Relaxed surfaces of TaTiNO3 (P21)

Miller indices refer to the conventional cell with roughly a = 4.9 Å, b = 5.0 Å, c = 5.1 Å, beta = 99.6°. A slab's termination, or an adsorbate's site, needn't be the most stable one. Unless it was free, the lattice is the bulk crystal's, which may come from another functional.

A (001) slab (12 N, 36 O, 12 Ta and 12 Ti atoms), relaxed in r2SCAN with the first 28 atoms held:
72
Lattice="4.8986 0 0 0 9.9444 0 0 0 29.7411" pbc="T T F"
O 3.063 1.201 12.217
O 3.063 6.173 12.217
N 3.542 3.762 12.487
N 3.542 8.735 12.487
O 0.422 1.557 13.083
O 0.422 6.529 13.083
Ta 2.078 2.715 13.416
Ta 2.078 7.688 13.416
Ta 4.107 0.229 13.816
Ta 4.107 5.201 13.816
O 0.864 4.043 14.15
O 0.864 9.015 14.15
N 2.643 1.276 14.745
N 2.643 6.248 14.745
O 3.122 3.687 15.016
O 3.122 8.659 15.016
O 4.885 0.81 15.668
O 4.885 5.782 15.668
Ti 1.608 4.687 15.983
Ti 1.608 9.659 15.983
Ti 3.674 2.201 16.287
Ti 3.674 7.173 16.287
O 0.397 3.296 16.602
O 0.397 8.269 16.602
O 2.16 1.201 17.254
O 2.16 6.173 17.254
N 2.639 3.762 17.524
N 2.639 8.735 17.524
N 4.049 3.866 7.517
N 4.049 8.838 7.517
O 1.321 1.437 7.856
O 1.321 6.409 7.857
Ta 2.855 2.695 8.448
Ta 2.855 7.668 8.448
Ta 0.142 0.131 8.668
Ta 0.142 5.103 8.668
O 1.614 3.91 9.185
O 1.614 8.882 9.185
N 3.602 1.223 9.538
N 3.602 6.196 9.538
O 3.916 3.635 10.043
O 3.916 8.607 10.043
O 0.903 0.821 10.611
O 0.903 5.793 10.611
Ti 2.498 4.665 10.979
Ti 2.498 9.637 10.979
Ti 4.605 2.167 11.215
Ti 4.605 7.139 11.215
O 1.278 3.305 11.592
O 1.278 8.278 11.592
O 4.371 1.563 18.131
O 4.473 6.505 18.13
Ta 1.16 2.744 18.446
Ta 1.184 7.689 18.478
Ta 3.286 5.119 18.833
Ta 3.14 0.24 18.875
O 4.739 8.977 19.204
O 0.037 4.032 19.252
N 1.559 1.245 19.722
N 1.906 6.239 19.714
O 2.392 3.681 20.032
O 2.098 8.661 20.152
O 3.843 0.929 20.774
O 4.184 5.738 20.807
Ti 1.007 4.887 21.078
Ti 0.369 9.63 21.064
Ti 2.957 7.093 21.227
Ti 2.211 1.962 21.328
O 4.321 8.311 21.821
O 1.069 3.341 22.026
O 1.433 0.603 22.243
O 1.841 6.12 22.239

A (100) slab (6 N, 18 O, 6 Ta and 6 Ti atoms), relaxed in r2SCAN:
36
Lattice="4.9722 0 0 0 5.1174 0 0 0 28.7966" pbc="T T F"
O 3.496 2.779 7.485
O 3.9 0.259 7.561
Ti 4.539 1.769 8.603
Ta 2.839 4.254 8.593
O 1.178 2.883 9.186
N 1.274 0.324 9.27
N 3.745 3.06 9.929
O 3.679 0.507 9.967
Ti 2.16 1.65 10.608
Ta 0.262 4.279 10.599
O 1.557 3.325 11.649
O 0.821 0.827 11.69
O 3.285 1.678 12.292
O 4.061 4.302 12.317
Ti 4.667 0.863 13.366
Ta 2.728 3.366 13.361
O 1.194 2.013 14.112
N 1.276 4.574 14.142
N 3.762 2.203 14.654
O 3.68 4.764 14.685
Ti 2.181 0.797 15.431
Ta 0.242 3.411 15.435
O 1.574 2.475 16.479
O 0.799 5.099 16.504
O 3.307 0.832 17.107
O 4.044 3.452 17.148
Ti 4.646 0.01 18.189
Ta 2.748 2.498 18.197
O 1.193 1.152 18.83
N 1.259 3.717 18.868
N 3.761 1.335 19.527
O 3.664 3.894 19.61
Ta 0.352 2.523 20.204
Ti 2.053 5.008 20.194
O 1.414 1.4 21.236
O 1.01 3.998 21.312

A (11-1) slab (8 N, 24 O, 8 Ta and 8 Ti atoms), relaxed in r2SCAN with the first 21 atoms held:
48
Lattice="6.4293 0 0 3.0443 6.2811 0 0 0 26.3683" pbc="T T F"
N 3.649 0.691 10.876
N 2.439 3.947 11.025
Ti 8.542 6.148 11.322
O 5.766 1.783 11.528
Ta 3.831 2.573 11.601
Ti 7.02 3.307 11.709
O 5.122 4.156 11.756
Ta 5.301 6.067 12.058
O 1.93 1.912 12.334
O 7.203 5.19 12.513
O 3.367 5.938 12.842
O 4.011 2.382 13.526
N 6.694 3.036 13.914
N 2.439 0.011 14.064
Ti 2.113 2.212 14.36
O 2.381 4.128 14.566
Ta 6.876 4.918 14.639
Ti 3.635 5.652 14.747
O 5.122 0.22 14.794
Ta 5.301 2.131 15.097
O 4.974 4.257 15.373
O 7.327 3.893 7.514
N 3.742 4.677 7.899
N 5.736 1.593 7.975
Ti 5.678 3.619 8.279
O 5.831 5.906 8.297
Ta 0.816 0.253 8.556
O 2.14 1.843 8.558
Ti 4.023 0.964 8.823
Ta 2.27 3.779 8.886
O 8.378 5.84 9.374
O 4.154 2.832 9.56
O 6.73 3.619 9.874
O 1 0.081 10.501
O 0.772 1.306 15.627
O 3.324 2.032 15.929
O 7.119 4.668 16.616
N 3.205 5.464 16.813
N 5.424 2.223 17.237
Ta 0.464 0.926 17.678
Ti 3.497 1.86 17.692
Ti 5.394 4.475 17.658
O 2.419 0.234 17.881
O 1.707 2.554 18.051
Ta 8.471 4.589 18.116
O 3.775 3.657 18.569
O 5.825 0.013 19.04
O 6.589 4.462 18.959

A (111) slab (8 N, 24 O, 8 Ta and 8 Ti atoms), relaxed in r2SCAN with the first 20 atoms held:
48
Lattice="6.98 0 0 -2.9082 6.5156 0 0 0 25.227" pbc="T T F"
O 3.495 2.504 10.678
O -0.198 1.516 10.854
Ti 1.576 2.503 11.177
Ti 5.336 2.911 11.158
Ta 0.476 5.486 11.436
Ta 4.261 5.985 11.458
N 1.963 0.383 11.809
O 2.274 6.01 11.953
N 0.194 3.64 12.221
O 4.355 4.278 12.382
O 4.978 1.934 12.845
O 2.248 2.574 13.093
O 0.057 0.291 13.376
O 0.436 5.818 13.552
Ti 5.118 0.289 13.874
Ti 1.898 0.697 13.856
Ta 4.018 3.273 14.133
Ta 0.823 3.771 14.156
N 2.596 4.685 14.507
O -1.164 3.797 14.65
O -2.29 6.31 7.416
O 4.833 0.579 7.702
O -0.062 4.741 7.862
O 3.346 3.687 7.96
Ti -2.082 4.765 8.442
Ti 1.468 5.222 8.524
Ta -0.214 1.025 8.696
Ta 3.684 1.866 8.769
O 1.595 1.748 9.01
N 5.459 2.613 9.095
N 3.589 5.847 9.553
O 3.627 0.018 9.703
O 1.426 4.163 10.111
O -1.331 4.792 10.364
N 3.78 1.405 14.89
O 0.935 2.072 15.055
O -1.297 6.288 15.46
O 5.857 0.391 15.703
O 0.673 4.475 16.155
O 3.913 3.529 16.261
Ti -1.193 4.343 16.586
Ti 2.726 5.189 16.556
Ta 0.719 1.005 16.806
Ta 4.361 1.457 16.831
N -0.909 2.406 17.271
O 2.402 1.571 17.453
N -2.509 5.677 17.477
O 1.672 6.313 17.704

A (20-1) slab (10 N, 30 O, 10 Ta and 10 Ti atoms), relaxed in r2SCAN:
60
Lattice="4.9722 0 0 0 10.5381 0 0 0 26.4982" pbc="T T F"
O 0.273 7.29 7.029
O 3.678 1.727 7.317
O 1.079 4.545 7.788
Ti 4.655 3.241 7.921
N 3.608 4.78 8.085
Ta 0.047 6.203 8.347
O 3.627 9.769 8.55
Ta 2.868 1.004 8.882
N 1.259 2.298 8.944
Ti 2.253 4.223 9.348
O 3.697 2.747 9.569
O 1.607 6.155 9.613
O 4.076 7.388 9.696
O 1.28 0.045 10.047
Ti 4.652 9.398 10.039
N 3.827 0.521 10.634
Ta 0.332 1.955 10.722
O 0.836 3.906 10.847
O 3.368 4.983 10.897
Ta 2.747 6.929 11.093
N 1.295 8.362 11.259
O 3.696 8.773 11.695
Ti 2.229 10.129 11.871
O 1.651 1.573 12.04
O 4.113 2.74 12.204
Ti 4.723 4.706 12.282
O 1.254 6.055 12.433
N 3.809 6.485 12.788
Ta 0.281 7.882 12.939
O 0.834 9.923 13.138
O 3.32 0.377 13.36
Ta 2.767 2.419 13.559
N 1.323 3.815 13.71
O 3.74 4.245 14.065
Ti 2.237 5.594 14.216
O 1.627 7.561 14.294
O 4.137 8.727 14.458
Ti 4.716 0.171 14.627
O 1.21 1.527 14.803
N 3.781 1.938 15.239
Ta 0.261 3.372 15.405
O 0.882 5.318 15.602
O 3.322 6.394 15.651
Ta 2.818 8.346 15.776
N 1.341 9.779 15.864
Ti 2.166 0.902 16.46
O 3.766 10.255 16.451
O 1.59 2.912 16.803
O 4.093 4.146 16.885
O 1.211 7.553 16.929
Ti 4.74 6.077 17.15
N 3.745 8.002 17.554
Ta 0.382 9.296 17.617
O 1.141 0.531 17.948
Ta 2.533 4.097 18.152
N 1.122 5.521 18.413
Ti 2.169 7.06 18.577
O 3.565 5.755 18.71
O 1.192 8.574 19.182
O 2.759 3.01 19.469
